Relaxed crystal structures

Pb2Fe(CN)6 (P-3), relaxed in r2SCAN+rVV10:
{"group": "P-3", "cell": {"a": 7.12, "c": 5.27}, "sites": [["Pb", "2d", "1/3", "2/3", 0.3899], ["Fe", "1a", 0, 0, 0], ["C", "6g", 0.06, 0.2423, 0.8037], ["N", "6g", 0.0912, 0.3983, 0.6937]]}

Zn2Fe(CN)6 (P-31m), relaxed in r2SCAN+rVV10:
{"group": "P-31m", "cell": {"a": 5.802, "c": 6.449}, "sites": [["Zn", "2c", "1/3", "2/3", 0], ["Fe", "1b", 0, 0, 0.5], ["C", "6k", 0.2486, 0, 0.3198], ["N", "6k", 0.3858, 0, 0.186]]}

Fe(CN)2 (P-31m), relaxed in r2SCAN+rVV10:
{"group": "P-31m", "cell": {"a": 5.805, "c": 6.492}, "sites": [["Fe", "2c", "1/3", "2/3", 0], ["Fe", "1b", 0, 0, 0.5], ["C", "6k", 0.2484, 0, 0.3205], ["N", "6k", 0.3834, 0, 0.1855]]}

Fe(CN)2 (P42/mnm), relaxed in r2SCAN+rVV10:
{"group": "P4_2/mnm", "cell": {"a": 6.278, "c": 2.936}, "sites": [["Fe", "2a", 0, 0, 0], ["C", "4f", 0.2107, 0.2107, 0], ["N", "4f", 0.3435, 0.3435, 0]]}

Ba2Fe(CN)6 (P-3), relaxed in r2SCAN+rVV10:
{"group": "P-3", "cell": {"a": 7.439, "c": 4.661}, "sites": [["Ba", "2d", "1/3", "2/3", 0.2548], ["Fe", "1a", 0, 0, 0], ["C", "6g", 0.0582, 0.2412, 0.7985], ["N", "6g", 0.0936, 0.4055, 0.7192]]}

BaFe(CN)3 (P63/m), relaxed in r2SCAN+rVV10:
{"group": "P6_3/m", "cell": {"a": 7.571, "c": 4.522}, "sites": [["Ba", "2c", "1/3", "2/3", 0.25], ["Fe", "2b", 0, 0, 0], ["C", "6h", 0.056, 0.2408, 0.75], ["N", "6h", 0.0921, 0.4124, 0.75]]}

BaFe2(CN)4 (P1), relaxed in r2SCAN+rVV10:
{"group": "P1", "cell": {"a": 4.963, "b": 5.039, "c": 7.441, "alpha": 97.88, "beta": 109.17, "gamma": 92.09}, "sites": [["Ba", "1a", 0, 0, 0], ["Fe", "1a", 0.0535, 0.7505, 0.4866], ["Fe", "1a", 0.5584, 0.2487, 0.4896], ["C", "1a", 0.2598, 0.457, 0.3477], ["C", "1a", 0.4255, 0.0287, 0.6464], ["C", "1a", 0.7479, 0.9475, 0.3444], ["C", "1a", 0.9391, 0.5193, 0.6434], ["N", "1a", 0.125, 0.5909, 0.2337], ["N", "1a", 0.3607, 0.9474, 0.771], ["N", "1a", 0.594, 0.0677, 0.2278], ["N", "1a", 0.8949, 0.4224, 0.7697]]}

Ca2Fe(CN)6 (P-31m), relaxed in r2SCAN+rVV10:
{"group": "P-31m", "cell": {"a": 6.539, "c": 6.241}, "sites": [["Ca", "2c", "1/3", "2/3", 0], ["Fe", "1b", 0, 0, 0.5], ["C", "6k", 0.2311, 0, 0.3249], ["N", "6k", 0.3725, 0, 0.2093]]}

Ni2Fe(CN)6 (P-31m), relaxed in r2SCAN+rVV10:
{"group": "P-31m", "cell": {"a": 5.647, "c": 6.532}, "sites": [["Ni", "2c", "1/3", "2/3", 0], ["Fe", "1b", 0, 0, 0.5], ["C", "6k", 0.2509, 0, 0.3175], ["N", "6k", 0.3805, 0, 0.1769]]}

Fe(CN)2 (P-31m), relaxed in LDA:
{"group": "P-31m", "cell": {"a": 5.508, "c": 6.634}, "sites": [["Fe", "2c", "1/3", "2/3", 0], ["Fe", "1b", 0, 0, 0.5], ["C", "6k", 0.2497, 0, 0.3201], ["N", "6k", 0.379, 0, 0.1786]]}
